Relaxed point defects in NbZr3Cu8Si8 (P4/mmm)

Each is one defect in a periodic cell, named by the atoms that it adds and removes. Nearby atoms may have rearranged, and its site needn't be the most stable one. Unless it was free, the lattice is the bulk crystal's, which may come from another functional.

One interstitial H atom (Cu32HNb4Si32Zr12), relaxed in r2SCAN with the lattice free:
81
Lattice="10.5026 0 0 -5.2513 -5.2513 10.2573 0 -21.0052 20.5145" pbc="T T T"
Cu 1.305 -1.319 2.567
Cu 3.909 -1.334 2.559
Cu 6.582 -1.334 2.559
Cu 9.186 -1.319 2.567
Si 2.616 -2.627 4.009
Si 7.875 -2.627 4.009
Zr 2.626 -5.248 5.147
Zr 7.865 -5.248 5.147
Si -0.006 -5.248 6.294
Si 5.245 -5.248 6.278
Cu 1.316 -6.57 7.711
Cu 3.937 -6.564 7.714
Cu 6.553 -6.564 7.714
Cu 9.175 -6.57 7.711
Si -0.006 -7.886 9.117
Si 5.245 -7.873 9.134
Si -2.643 -5.248 9.117
Si 2.631 -5.248 9.117
Nb -0.006 -5.248 10.213
Nb 5.245 -10.5 10.255
Zr 2.625 -7.88 10.267
Zr 7.866 -7.88 10.267
Nb 5.245 -5.248 10.253
Si 2.629 -10.5 11.407
Si 7.862 -10.5 11.407
Si -0.006 -7.912 11.392
Si 5.245 -7.883 11.407
Cu 1.316 -11.81 12.824
Cu 3.933 -11.812 12.832
Cu 6.558 -11.812 12.832
Cu 9.175 -11.81 12.824
Cu -3.945 -9.188 12.832
Cu -1.328 -9.189 12.824
Cu 1.316 -9.189 12.824
Cu 3.933 -9.188 12.832
Si 2.624 -13.121 14.266
Si 7.867 -13.121 14.266
Si -0.006 -10.5 14.25
Si 5.245 -10.5 14.265
Zr 2.621 -15.751 15.395
Zr 7.87 -15.751 15.395
Zr -0.006 -13.125 15.395
Zr 5.245 -13.131 15.405
Si 5.245 -15.751 16.535
Si -2.628 -13.129 16.548
Si 2.616 -13.129 16.548
Si -0.006 -15.751 16.56
Cu -1.32 -17.065 17.979
Cu 1.308 -17.065 17.979
Cu 3.93 -17.059 17.971
Cu 6.561 -17.059 17.971
Cu -3.941 -14.443 17.971
Cu -1.32 -14.437 17.979
Cu 1.308 -14.437 17.979
Cu 3.93 -14.443 17.971
Si -0.006 -18.378 19.391
Si 5.245 -18.365 19.375
Si -2.633 -15.751 19.391
Si 2.621 -15.751 19.391
Zr -2.626 -18.371 20.524
Zr 2.614 -18.371 20.524
Nb 5.245 -15.751 20.51
Si 2.582 -21.002 21.649
Si 7.909 -21.002 21.649
Si 5.245 -18.339 21.649
Si -0.006 -18.368 21.664
H 5.245 -21.002 22.215
Cu -3.92 -19.666 23.074
Cu -1.316 -19.681 23.081
Cu 1.305 -19.681 23.081
Cu 3.909 -19.666 23.074
Si -0.006 -21.002 24.508
Si 5.245 -21.002 24.547
Zr -0.006 -23.622 25.662
Zr 5.245 -23.629 25.652
Si -2.635 -23.624 26.805
Si 2.624 -23.624 26.805
Cu -3.949 -24.938 28.228
Cu -1.328 -24.932 28.225
Cu 1.316 -24.932 28.225
Cu 3.937 -24.938 28.228
